Relaxed point defects in ZnCO3 (R-3c)

Each is one defect in a periodic cell, named by the atoms that it adds and removes. Nearby atoms may have rearranged, and its site needn't be the most stable one. Unless it was free, the lattice is the bulk crystal's, which may come from another functional.

One O vacancy (C22O65Zn22), relaxed in r2SCAN:
109
Lattice="2.3254 1.3426 -9.9716 -9.3015 2.6851 -4.9858 16.2776 4.0277 14.9573" pbc="T T T"
O -3.079 2.942 -11.231
C -2.408 4.035 -11.214
O -5.929 2.719 -8.772
O 0.637 1.571 -8.728
C -4.647 2.708 -8.743
O -1.29 2.69 -8.736
C -0.003 2.683 -8.733
O -3.999 3.824 -8.743
O 0.642 3.796 -8.733
Zn -2.307 4.025 -7.461
Zn 2.35 4.014 -7.491
C 2.493 1.183 -6.406
O 1.94 2.337 -6.307
O -1.018 1.345 -6.246
O -2.95 2.461 -6.233
O 6.259 2.477 -6.209
O -0.595 4.225 -6.235
O 4.029 4.24 -6.213
C 0.036 5.348 -6.234
O 1.321 5.355 -6.236
Zn 0.078 2.639 -5.029
Zn -4.662 2.664 -4.956
Zn 4.717 2.798 -4.863
O 0.659 1.113 -3.752
O 2.996 2.909 -3.756
O 1.063 4.008 -3.78
C 2.347 4.024 -3.759
O -6.357 2.928 -3.688
O -1.673 2.91 -3.744
O 7.626 2.926 -3.728
O -3.606 4.022 -3.74
C -2.318 4.018 -3.747
O 5.725 4.079 -3.683
C 7.012 4.053 -3.709
O 2.983 5.135 -3.742
O 5.303 6.948 -3.732
Zn 2.33 1.342 -2.498
Zn -2.353 1.35 -2.513
Zn -0.001 5.37 -2.516
Zn 4.647 5.421 -2.468
O -0.654 1.578 -1.264
C -0.01 2.69 -1.269
O 1.276 2.697 -1.28
O -0.655 3.802 -1.261
O 4.013 3.799 -1.253
O 1.68 5.631 -1.28
O 8.26 6.721 -1.254
O 4.015 1.57 -1.246
O -3.451 2.679 -1.245
C 4.655 2.685 -1.246
O 5.942 2.686 -1.244
O 8.684 3.768 -1.248
O 6.335 5.609 -1.235
C 6.976 6.723 -1.244
Zn -0.003 0.004 -0.017
Zn -2.334 4.016 -0.011
Zn 2.322 4.049 -0.028
Zn 6.983 4.024 0
Zn 11.646 4.055 0.018
O 1.042 1.378 1.195
C 2.327 1.367 1.229
O 7.623 2.45 1.234
O 2.979 2.473 1.22
O 9.943 4.249 1.235
O 0.652 4.251 1.229
O 5.293 4.265 1.24
O 3.365 5.38 1.235
C 4.651 5.379 1.239
O 8.014 5.361 1.241
C 9.303 5.365 1.218
O 12.671 5.381 1.181
O 5.293 6.492 1.241
O 9.943 6.472 1.174
Zn 4.652 2.687 2.478
Zn 6.979 6.693 2.489
Zn 11.286 7.053 2.756
O 6.313 2.897 3.737
C 2.342 4.021 3.74
O 3.626 4.024 3.747
C 6.962 4.008 3.738
O 8.245 3.998 3.739
C 11.611 4.071 3.722
O 12.898 4.069 3.731
O 1.692 5.124 3.718
O 6.326 5.124 3.741
O 10.958 5.173 3.747
O 15.633 5.151 3.742
O 8.68 6.885 3.74
Zn 9.279 5.339 4.989
Zn 4.647 5.383 4.999
Zn 13.94 5.388 4.966
O 8.025 2.676 6.232
C 9.308 2.677 6.224
O 5.338 3.812 6.249
O 9.952 3.792 6.223
O 7.625 5.602 6.238
O 12.274 5.627 6.235
C 6.984 6.715 6.226
Zn 7.001 4.026 7.493
Zn 11.637 4.031 7.476
O 8.679 4.262 8.7
O 13.328 4.265 8.717
C 9.314 5.378 8.709
O 10.599 5.387 8.697
C 13.97 5.378 8.718
O 8.669 6.49 8.719
C 11.609 4.031 11.196
O 15.003 4.037 11.207
O 12.271 5.145 11.21
